Relaxed structures: I-42d CuGaTe2(110) on P3221 SiO2(10-11)

2 cells of CuGaTe2(110) on 3 of SiO2(10-11), with [1-1-1] along [2-1-1-3]; the film is strained by −0.4% and −1.2% in the plane and +0.7% along its normal. The learned potential PET-MAD placed the film on the substrate, for up to three pairs of terminations. DFT then relaxed up to 6 Å on each side of the interface, with the rest of the substrate held and the rest of the film rigid, and the same atoms of each slab alone.

The interface (22 Cu, 22 Ga, 108 O, 54 Si and 44 Te atoms), relaxed in r2SCAN+rVV10:
250
Lattice="2.437 6.8404 0 -12.185 6.8404 0 0 0 56" pbc="T T F"
O -8.968 6.982 6.861
O -4.094 6.982 6.861
O 0.78 6.982 6.861
O -6.568 5.485 7.008
O -1.694 5.485 7.008
O -9.005 12.325 7.008
Si -7.606 6.693 7.472
Si -2.732 6.693 7.472
Si 2.142 6.693 7.472
O -3.172 3.316 7.593
O -10.483 10.157 7.593
O -5.609 10.157 7.593
Si -6.869 4.304 8.051
Si -1.995 4.304 8.051
Si -9.306 11.144 8.051
O -11.675 7.887 8.206
O -6.801 7.887 8.206
O -1.927 7.887 8.206
Si -4.204 2.579 8.599
Si 0.67 2.579 8.599
O -5.615 3.442 8.616
O -0.741 3.442 8.616
Si -6.641 9.419 8.599
O -8.052 10.282 8.616
O -7.765 5.482 9.05
O -2.891 5.482 9.05
O -10.202 12.323 9.05
O -3.419 2.608 10.048
O -10.73 9.449 10.048
O -5.856 9.449 10.048
Si -8.576 5.924 10.44
Si -3.702 5.924 10.44
Si 1.172 5.924 10.44
O -8.772 7.538 10.419
O -3.898 7.538 10.419
O 0.976 7.538 10.419
O -5.158 5.261 10.642
O -0.284 5.261 10.642
O -7.595 12.101 10.642
Si -2.355 1.904 11.059
Si -9.666 8.745 11.059
Si -4.792 8.745 11.059
O -1.33 3.045 11.637
O -7.618 5.372 11.616
O -2.744 5.372 11.616
O -8.641 9.886 11.637
O -3.767 9.886 11.637
O -10.055 12.213 11.616
Si -6.179 4.657 11.764
Si -1.305 4.657 11.764
Si -8.616 11.497 11.764
O -10.51 8.105 12.274
O -5.636 8.105 12.274
O -0.762 8.105 12.274
O -5.636 5.041 13.232
O -0.762 5.041 13.232
O -8.073 11.881 13.232
Si -11.053 8.488 13.742
Si -6.179 8.488 13.742
Si -1.305 8.488 13.742
O -0.345 1.033 13.937
O -3.767 3.26 13.869
O 1.107 3.26 13.869
O -7.656 7.874 13.937
O -2.782 7.874 13.937
O -6.204 10.1 13.869
Si -4.701 4.455 14.414
Si 0.173 4.455 14.414
Si -7.138 11.295 14.414
O -10.093 7.877 14.89
O -5.219 7.877 14.89
O -0.345 7.877 14.89
O -8.641 5.65 14.959
O -3.767 5.65 14.959
O 1.107 5.65 14.959
Si -8.616 7.262 15.085
Si -3.742 7.262 15.085
Si 1.132 7.262 15.085
O -5.636 3.869 15.595
O -0.762 3.869 15.595
O -8.073 10.709 15.595
O -0.762 0.805 16.554
O -8.073 7.645 16.554
O -3.199 7.645 16.554
Si -6.179 4.253 17.064
Si -1.305 4.253 17.064
Si -8.616 11.093 17.064
O -6.204 5.864 17.191
O -1.33 5.864 17.191
O -8.641 12.705 17.191
O -2.782 3.638 17.259
O -10.093 10.478 17.259
O -5.219 10.478 17.259
Si -12.012 7.059 17.735
Si -7.138 7.059 17.735
Si -2.264 7.059 17.735
O -5.219 3.641 18.212
O -0.345 3.641 18.212
O -7.656 10.481 18.212
O -11.078 8.255 18.28
O -6.204 8.255 18.28
O -1.33 8.255 18.28
Si -3.742 3.026 18.407
Si -11.053 9.866 18.407
Si -6.179 9.866 18.407
O -8.073 6.474 18.917
O -3.199 6.474 18.917
O 1.675 6.474 18.917
O -3.199 3.41 19.875
O -10.51 10.25 19.875
O -5.636 10.25 19.875
O -8.418 8.57 20.337
Si -3.701 6.8 20.427
Si 1.154 6.855 20.401
Si -8.514 6.953 20.384
O -1.45 1.612 20.577
O -0.264 6.135 20.648
O -3.865 8.4 20.604
O -5.119 6.075 20.653
O -10.018 6.482 20.672
Si -9.373 9.738 20.901
Si -2.338 2.835 21.133
Si -4.794 9.625 21.087
O -8.474 10.986 21.357
O -7.571 6.298 21.513
O 2.185 6.35 21.526
O -6.275 3.952 21.65
O -2.676 6.282 21.574
O -1.361 3.992 21.682
Si -8.536 12.558 21.72
Si -6.163 5.557 21.773
Si -1.232 5.597 21.823
O -10.166 9.101 22.145
O -5.854 9.155 22.233
O -3.231 2.354 22.425
O -5.689 5.901 23.266
O -0.675 5.943 23.306
O -8.093 12.735 23.255
O 1.479 4.485 23.442
Si -10.379 9.753 23.595
Si -5.783 9.613 23.787
O -6.024 11.203 23.904
Si -3.364 2.691 24.017
O 0.558 2.096 24.181
O -3.918 4.182 24.209
O -4.22 9.344 24.189
Si -9.367 5.635 24.333
Si 0.586 5.554 24.273
O -8.457 6.951 24.418
O -9.054 9.577 24.468
Si -4.844 5.462 24.562
O 1.412 6.919 24.57
O -1.937 2.558 24.787
O -3.807 6.698 24.802
O -1.889 8.467 24.794
O -6.671 8.749 24.798
Si -0.682 1.569 25.009
Si -3.461 8.227 25.05
Si -8.224 8.373 25.243
O 0.22 4.905 25.669
O -7.626 12.119 25.788
O -5.759 5.245 25.855
Ga -6.571 4.504 27.273
Cu -9.095 8.128 27.303
Te 0.393 1.741 27.353
Ga 0.059 4.342 27.373
Te -2.381 5.195 27.422
Te -4.362 8.755 27.381
Te -9.12 5.615 27.493
Cu -2.281 7.587 28.111
Te 1.509 5.282 29.423
Ga -8.195 11.286 29.426
Cu -0.733 0.969 29.502
Te -8.021 8.695 29.494
Te -3.121 1.834 29.631
Te -5.759 5.353 29.635
Cu -5.603 7.862 29.575
Ga -3.298 4.453 29.68
Te 0.403 1.902 31.59
Cu 0.469 4.454 31.622
Te -4.461 8.786 31.635
Te -6.947 12.107 31.638
Cu -6.967 4.488 31.714
Ga -2.006 7.845 31.709
Ga -9.303 7.894 31.661
Te -1.961 5.242 31.774
Ga -0.797 1.044 33.801
Te -3.273 1.926 33.848
Cu -3.229 4.469 33.8
Te -5.649 5.263 33.753
Te 1.663 5.263 33.753
Ga -5.671 7.885 33.801
Te -8.147 8.767 33.848
Cu -8.103 11.31 33.8
Ga -6.89 4.465 35.935
Ga 0.421 4.465 35.935
Te -9.367 5.346 35.889
Te -2.056 5.346 35.889
Cu -9.321 7.889 35.937
Cu -2.01 7.889 35.937
Te 0.445 1.844 35.984
Te -4.429 8.684 35.984
Te -3.212 1.843 38.026
Te -8.085 8.684 38.026
Cu -0.792 1.049 38.072
Ga -3.234 4.464 38.073
Te -5.71 5.346 38.12
Te 1.601 5.346 38.12
Cu -5.666 7.889 38.072
Ga -8.108 11.305 38.073
Te 0.381 1.926 40.161
Cu -6.884 4.469 40.209
Cu 0.427 4.469 40.209
Ga -9.327 7.885 40.207
Ga -2.016 7.885 40.207
Te -4.494 8.767 40.161
Te -9.303 5.264 40.257
Te -1.992 5.264 40.257
Ga -0.797 1.044 42.346
Cu -3.229 4.469 42.345
Te -5.649 5.263 42.298
Te 1.663 5.263 42.298
Ga -5.671 7.885 42.346
Cu -8.103 11.31 42.345
Te -3.273 1.926 42.393
Te -8.147 8.767 42.393
Te -9.385 5.332 44.433
Te -2.074 5.332 44.433
Ga -6.894 4.492 44.478
Ga 0.417 4.492 44.478
Cu -9.336 7.881 44.476
Cu -2.025 7.881 44.476
Te 0.43 1.865 44.55
Te -4.444 8.705 44.55
Te -3.153 1.799 46.545
Te -8.027 8.64 46.545
Ga -3.275 4.412 46.608
Te -5.708 5.4 46.636
Te 1.603 5.4 46.636
Ga -8.149 11.253 46.608
Cu -0.617 1.155 46.806
Cu -5.491 7.996 46.806
Cu -7.26 4.127 48.129
Cu 0.051 4.127 48.129
Ga -9.825 7.697 48.17
Ga -2.514 7.697 48.17
Te -2.145 5.207 48.829
Te -7.019 12.048 48.829
Te 0.26 1.852 49.122
Te -4.615 8.692 49.122

The strained slab of I-42d CuGaTe2(110) alone (22 Cu, 22 Ga and 44 Te atoms), relaxed in r2SCAN+rVV10:
88
Lattice="2.437 6.8404 0 -12.185 6.8404 0 0 0 35.84" pbc="T T F"
Te 0.352 1.77 6.893
Te -4.522 8.61 6.893
Te -2.14 5.253 7.172
Te -7.014 12.094 7.172
Ga -7.225 4.077 7.837
Ga 0.086 4.077 7.837
Cu -9.746 7.674 7.85
Cu -2.435 7.674 7.85
Cu -0.651 1.207 9.186
Cu -5.525 8.048 9.186
Te -3.17 1.849 9.363
Ga -3.295 4.469 9.386
Te -8.043 8.689 9.363
Ga -8.169 11.31 9.386
Te -5.731 5.449 9.453
Te 1.58 5.449 9.453
Te 0.405 1.927 11.44
Te -4.469 8.767 11.44
Cu -6.898 4.482 11.518
Cu 0.413 4.481 11.518
Ga -9.302 7.88 11.521
Ga -1.991 7.88 11.521
Te -9.326 5.259 11.56
Te -2.015 5.259 11.559
Ga -0.793 1.052 13.648
Cu -3.224 4.477 13.647
Te -5.644 5.272 13.6
Te 1.667 5.272 13.6
Ga -5.667 7.893 13.648
Cu -8.098 11.318 13.647
Te -3.268 1.934 13.695
Te -8.142 8.775 13.695
Te -9.363 5.354 15.736
Te -2.052 5.354 15.736
Te 0.449 1.852 15.831
Ga -6.885 4.473 15.782
Ga 0.426 4.473 15.782
Cu -9.317 7.898 15.783
Cu -2.006 7.898 15.783
Te -4.425 8.692 15.831
Cu -0.787 1.057 17.919
Te -3.207 1.851 17.872
Ga -3.23 4.473 17.92
Cu -5.662 7.897 17.919
Te -8.081 8.692 17.872
Ga -8.104 11.313 17.92
Te -5.705 5.354 17.967
Te 1.606 5.354 17.967
Te 0.385 1.934 20.008
Te -4.489 8.775 20.008
Cu -6.88 4.477 20.056
Cu 0.431 4.477 20.056
Te -9.299 5.272 20.104
Te -1.988 5.272 20.104
Ga -9.322 7.893 20.054
Ga -2.011 7.893 20.054
Te -5.644 5.272 22.145
Te 1.667 5.272 22.145
Ga -0.793 1.052 22.193
Te -3.268 1.934 22.24
Cu -3.224 4.477 22.192
Ga -5.667 7.893 22.193
Te -8.142 8.775 22.24
Cu -8.098 11.318 22.192
Ga -6.889 4.5 24.325
Ga 0.422 4.5 24.325
Te -9.38 5.34 24.28
Te -2.069 5.34 24.28
Cu -9.331 7.889 24.323
Cu -2.02 7.889 24.323
Te 0.435 1.873 24.397
Te -4.439 8.713 24.397
Te -3.149 1.807 26.392
Te -8.023 8.648 26.392
Ga -3.27 4.421 26.455
Te -5.703 5.408 26.483
Te 1.608 5.408 26.483
Ga -8.144 11.261 26.455
Cu -0.612 1.163 26.653
Cu -5.486 8.004 26.653
Cu -7.255 4.135 27.976
Cu 0.056 4.135 27.976
Ga -9.82 7.706 28.017
Ga -2.51 7.706 28.017
Te -2.14 5.215 28.676
Te -7.014 12.056 28.676
Te 0.264 1.86 28.969
Te -4.61 8.7 28.969

The interface (22 Cu, 22 Ga, 108 O, 54 Si and 44 Te atoms), relaxed in r2SCAN+rVV10:
250
Lattice="2.437 6.8404 0 -12.185 6.8404 0 0 0 57.6" pbc="T T F"
O -0.618 2.595 6.923
O -7.929 9.435 6.923
O -3.055 9.435 6.923
Si -1.241 3.105 8.216
Si -8.552 9.945 8.216
Si -3.678 9.945 8.216
O -6.097 4.836 8.415
O -1.223 4.836 8.415
O -8.534 11.677 8.415
O -2.802 2.795 8.603
O -10.113 9.635 8.603
O -5.239 9.635 8.603
Si -6.719 5.871 9.378
Si -1.845 5.871 9.378
Si -9.156 12.712 9.378
O -11.034 7.322 9.474
O -6.16 7.322 9.474
O -1.286 7.322 9.474
O -0.416 2.668 9.611
O -7.727 9.509 9.611
O -2.853 9.509 9.611
Si -3.779 2.146 9.665
Si -11.091 8.986 9.665
Si -6.216 8.986 9.665
O -8.015 5.514 10.22
O -3.141 5.514 10.22
O 1.733 5.514 10.22
O -3.243 2.411 11.172
O -10.554 9.251 11.172
O -5.68 9.251 11.172
Si -8.625 5.906 11.694
Si -3.751 5.906 11.694
Si 1.123 5.906 11.694
O -5.261 5.304 11.789
O -0.387 5.304 11.789
O -8.641 7.499 11.797
O -3.767 7.499 11.797
O 1.107 7.499 11.797
O -7.698 12.145 11.789
Si -2.279 1.862 12.323
Si -9.59 8.702 12.323
Si -4.716 8.702 12.323
O -7.673 5.252 12.81
O -2.799 5.252 12.81
O -10.11 12.092 12.81
O -1.33 3.045 12.869
O -8.641 9.886 12.869
O -3.767 9.886 12.869
Si -6.179 4.657 12.995
Si -1.305 4.657 12.995
Si -8.616 11.497 12.995
O -10.51 8.105 13.505
O -5.636 8.105 13.505
O -0.762 8.105 13.505
O -5.636 5.041 14.464
O -0.762 5.041 14.464
O -8.073 11.881 14.464
Si -11.053 8.488 14.974
Si -6.179 8.488 14.974
Si -1.305 8.488 14.974
O -3.767 3.26 15.1
O 1.107 3.26 15.1
O -6.204 10.1 15.1
O -0.345 1.033 15.168
O -7.656 7.874 15.168
O -2.782 7.874 15.168
Si -4.701 4.455 15.645
Si 0.173 4.455 15.645
Si -7.138 11.295 15.645
O -10.093 7.877 16.122
O -5.219 7.877 16.122
O -0.345 7.877 16.122
O -8.641 5.65 16.19
O -3.767 5.65 16.19
O 1.107 5.65 16.19
Si -8.616 7.262 16.317
Si -3.742 7.262 16.317
Si 1.132 7.262 16.317
O -5.636 3.869 16.827
O -0.762 3.869 16.827
O -8.073 10.709 16.827
O -0.762 0.805 17.785
O -8.073 7.645 17.785
O -3.199 7.645 17.785
Si -6.179 4.253 18.295
Si -1.305 4.253 18.295
Si -8.616 11.093 18.295
O -6.204 5.864 18.422
O -1.33 5.864 18.422
O -8.641 12.705 18.422
O -2.782 3.638 18.49
O -10.093 10.478 18.49
O -5.219 10.478 18.49
Si -12.012 7.059 18.967
Si -7.138 7.059 18.967
Si -2.264 7.059 18.967
O -5.219 3.641 19.443
O -0.345 3.641 19.443
O -7.656 10.481 19.443
O -11.078 8.255 19.512
O -6.204 8.255 19.512
O -1.33 8.255 19.512
Si -3.742 3.026 19.638
Si -11.053 9.866 19.638
Si -6.179 9.866 19.638
O -8.073 6.474 20.148
O -3.199 6.474 20.148
O 1.675 6.474 20.148
O -3.199 3.41 21.107
O -10.51 10.25 21.107
O -5.636 10.25 21.107
O -10.136 6.077 21.573
Si -8.728 6.823 21.564
Si -3.686 6.905 21.628
Si 1.157 6.885 21.634
O -3.654 8.522 21.645
O -1.282 1.66 21.698
O -0.29 6.26 21.939
O -5.239 6.438 21.858
O -8.82 8.382 21.905
Si -4.596 9.69 22.215
Si -2.24 2.833 22.276
Si -9.692 9.68 22.371
O -6.1 4.1 22.607
O -1.33 4.037 22.835
O -2.746 6.282 22.77
O 2.173 6.302 22.761
O -8.657 10.828 22.806
Si -8.588 12.426 22.849
O -7.79 6.177 22.873
Si -6.091 5.653 22.97
Si -1.286 5.637 23.07
O -3.168 2.182 23.413
O -5.451 9.131 23.45
O -10.688 9.321 23.577
O -10.152 6.035 24.134
Si -8.593 5.924 24.511
O -5.833 5.994 24.48
O -0.78 5.924 24.575
Si -3.788 2.704 24.821
O -3.937 4.299 24.763
Si -5.92 9.698 24.899
O -5.662 11.304 24.868
O -2.774 8.843 25.034
O -7.498 9.482 25.033
Si -10.929 9.781 25.132
O 1.389 4.555 25.25
O -8.2 7.056 25.506
O -0.237 2.615 25.597
Si -4.825 5.349 25.718
Si 0.384 5.752 25.718
O 1.289 7.079 25.745
O -3.783 6.604 25.795
O -2.815 2.263 26.011
O -9.835 9.035 26.026
Si -8.286 8.571 26.127
O -5.107 8.963 26.06
Si -3.698 8.147 26.173
Si -1.335 1.727 26.381
O -7.604 8.674 27.534
Cu -5.887 4.756 27.613
O -3.153 8.144 27.679
O -1.252 1.787 27.963
Te -0.571 5.467 28.099
Te -8.111 5.265 28.707
Ga -0.166 7.988 29.031
Te -2.552 9.48 29.015
Ga -8.031 7.798 29.111
Te -10.469 8.783 29.112
Cu 1.424 4.458 29.355
Te -4.112 5.39 30.872
Ga -4.055 8.105 30.996
Cu -6.514 11.382 30.988
Te -9.017 12.131 31.021
Te -6.577 8.831 31.071
Te -1.7 1.893 31.345
Ga -11.409 7.899 31.287
Cu -1.932 4.37 31.502
Te -7.816 5.39 33.137
Ga -5.293 4.605 33.167
Te -0.454 5.41 33.223
Cu -7.665 7.928 33.193
Ga -10.152 11.327 33.236
Te -2.915 8.796 33.276
Cu -0.553 7.937 33.356
Te -10.096 8.718 33.375
Te -1.641 1.906 35.33
Te -6.514 8.747 35.33
Ga -1.663 4.528 35.378
Te -4.139 5.409 35.425
Cu -11.406 7.952 35.377
Cu -4.095 7.952 35.377
Ga -6.537 11.368 35.378
Te -9.013 12.25 35.425
Cu -5.313 4.532 37.514
Ga -7.756 7.948 37.512
Ga -0.445 7.948 37.512
Te -10.233 8.83 37.466
Te -2.922 8.83 37.466
Cu -10.187 11.373 37.514
Te -7.733 5.327 37.562
Te -0.422 5.327 37.562
Cu -1.658 4.532 39.65
Te -4.077 5.326 39.603
Cu -6.532 11.373 39.65
Te -8.951 12.167 39.603
Te -1.702 1.989 39.697
Ga -11.411 7.948 39.651
Ga -4.1 7.948 39.651
Te -6.576 8.829 39.697
Te -7.797 5.409 41.738
Te -0.485 5.409 41.738
Ga -5.319 4.528 41.785
Cu -7.75 7.952 41.786
Cu -0.439 7.952 41.786
Te -10.17 8.747 41.834
Te -2.859 8.747 41.834
Ga -10.193 11.368 41.785
Te -1.641 1.906 43.875
Ga -1.663 4.528 43.923
Cu -11.406 7.952 43.922
Cu -4.095 7.952 43.922
Te -6.514 8.747 43.875
Ga -6.537 11.368 43.923
Te -4.139 5.409 43.97
Te -9.013 12.25 43.97
Te -10.251 8.815 46.01
Te -2.94 8.815 46.01
Cu -5.328 4.524 46.053
Te -7.747 5.348 46.128
Te -0.436 5.348 46.128
Ga -7.76 7.975 46.055
Ga -0.449 7.975 46.055
Cu -10.202 11.365 46.053
Te -4.019 5.282 48.123
Te -8.893 12.123 48.123
Te -1.7 2.043 48.213
Ga -11.452 7.896 48.185
Ga -4.141 7.896 48.185
Te -6.574 8.883 48.213
Cu -1.483 4.638 48.384
Cu -6.357 11.479 48.384
Ga -5.817 4.34 49.747
Ga 1.494 4.34 49.747
Cu -8.126 7.61 49.706
Cu -0.815 7.61 49.706
Te -10.322 8.69 50.407
Te -3.011 8.69 50.407
Te -7.917 5.335 50.699
Te -0.606 5.335 50.699

The slab of P3221 SiO2(10-11) alone (108 O and 54 Si atoms), relaxed in r2SCAN+rVV10:
162
Lattice="2.437 6.8404 0 -12.185 6.8404 0 0 0 34.56" pbc="T T F"
O -0.618 2.595 6.835
O -7.929 9.435 6.835
O -3.055 9.435 6.835
Si -1.241 3.105 8.128
Si -8.552 9.945 8.128
Si -3.678 9.945 8.128
O -6.097 4.836 8.328
O -1.223 4.836 8.328
O -8.534 11.677 8.328
O -2.802 2.795 8.516
O -10.113 9.635 8.516
O -5.239 9.635 8.516
Si -6.719 5.871 9.29
Si -1.845 5.871 9.29
Si -9.156 12.712 9.29
O -11.034 7.322 9.386
O -6.16 7.322 9.386
O -1.286 7.322 9.386
O -0.416 2.668 9.524
O -7.727 9.509 9.524
O -2.853 9.509 9.524
Si -3.779 2.146 9.577
Si -11.091 8.986 9.577
Si -6.216 8.986 9.577
O -8.015 5.514 10.133
O -3.141 5.514 10.133
O 1.733 5.514 10.133
O -3.243 2.411 11.085
O -10.554 9.251 11.085
O -5.68 9.251 11.085
Si -8.625 5.906 11.607
Si -3.751 5.906 11.607
Si 1.123 5.906 11.607
O -5.261 5.304 11.702
O -0.387 5.304 11.702
O -8.641 7.499 11.71
O -3.767 7.499 11.71
O 1.107 7.499 11.71
O -7.698 12.145 11.702
Si -2.279 1.862 12.236
Si -9.59 8.702 12.236
Si -4.716 8.702 12.236
O -7.673 5.252 12.722
O -2.799 5.252 12.722
O -10.11 12.092 12.722
O -1.33 3.045 12.781
O -8.641 9.886 12.781
O -3.767 9.886 12.781
Si -6.179 4.657 12.908
Si -1.305 4.657 12.908
Si -8.616 11.497 12.908
O -10.51 8.105 13.418
O -5.636 8.105 13.418
O -0.762 8.105 13.418
O -5.636 5.041 14.376
O -0.762 5.041 14.376
O -8.073 11.881 14.376
Si -11.053 8.488 14.886
Si -6.179 8.488 14.886
Si -1.305 8.488 14.886
O -3.767 3.26 15.013
O 1.107 3.26 15.013
O -6.204 10.1 15.013
O -0.345 1.033 15.081
O -7.656 7.874 15.081
O -2.782 7.874 15.081
Si -4.701 4.455 15.558
Si 0.173 4.455 15.558
Si -7.138 11.295 15.558
O -10.093 7.877 16.035
O -5.219 7.877 16.035
O -0.345 7.877 16.035
O -8.641 5.65 16.103
O -3.767 5.65 16.103
O 1.107 5.65 16.103
Si -8.616 7.262 16.23
Si -3.742 7.262 16.23
Si 1.132 7.262 16.23
O -5.636 3.869 16.739
O -0.762 3.869 16.739
O -8.073 10.709 16.739
O -0.762 0.805 17.698
O -8.073 7.645 17.698
O -3.199 7.645 17.698
Si -6.179 4.253 18.208
Si -1.305 4.253 18.208
Si -8.616 11.093 18.208
O -6.204 5.864 18.334
O -1.33 5.864 18.334
O -8.641 12.705 18.334
O -2.782 3.638 18.403
O -10.093 10.478 18.403
O -5.219 10.478 18.403
Si -12.012 7.059 18.879
Si -7.138 7.059 18.879
Si -2.264 7.059 18.879
O -5.219 3.641 19.356
O -0.345 3.641 19.356
O -11.078 8.255 19.424
O -6.204 8.255 19.424
O -1.33 8.255 19.424
O -7.656 10.481 19.356
Si -3.742 3.026 19.551
Si -11.053 9.866 19.551
Si -6.179 9.866 19.551
O -8.073 6.474 20.061
O -3.199 6.474 20.061
O 1.675 6.474 20.061
O -3.199 3.41 21.019
O -10.51 10.25 21.019
O -5.636 10.25 21.019
O -10.205 6.332 21.528
Si -8.723 6.928 21.453
Si -3.779 6.868 21.505
Si 1.082 6.881 21.509
O -1.398 1.633 21.647
O -3.762 8.47 21.586
O -5.325 6.344 21.665
O -0.426 6.309 21.677
O -8.633 8.497 21.667
Si -4.695 9.639 22.183
Si -2.305 2.835 22.261
Si -9.591 9.705 22.252
O -6.209 4.053 22.647
O -8.56 10.914 22.573
O -1.292 4.039 22.667
O -2.888 6.167 22.693
O 2.003 6.164 22.672
Si -8.64 12.497 22.724
Si -6.218 5.633 22.789
Si -1.346 5.622 22.802
O -7.831 6.204 22.778
O -5.661 9.072 23.326
O -3.246 2.45 23.464
O -10.436 9.213 23.466
O -10.281 6.085 24.073
O -5.614 6.055 24.242
O -0.369 1.624 24.305
O -0.731 6.014 24.28
O -2.935 8.602 24.343
Si -8.743 5.918 24.489
O -5.824 11.264 24.688
Si -6.17 9.664 24.772
Si -3.981 2.509 25.013
O 1.065 4.138 25.042
Si -11.213 9.259 25.021
O -7.712 9.405 24.96
O -3.85 4.23 25.123
Si 0.558 5.582 25.116
Si -4.385 5.67 25.166
O -8.09 6.928 25.457
Si -1.167 1.496 25.73
O -2.718 1.841 25.797
Si -3.682 8.472 25.803
O -10.008 8.577 25.838
O -5.188 9.005 25.868
O 1.243 6.662 26.009
O -3.79 6.802 26.06
Si -8.425 8.458 26.18
O -0.12 2.427 26.482
O -2.528 9.287 26.532
O -7.816 8.634 27.56
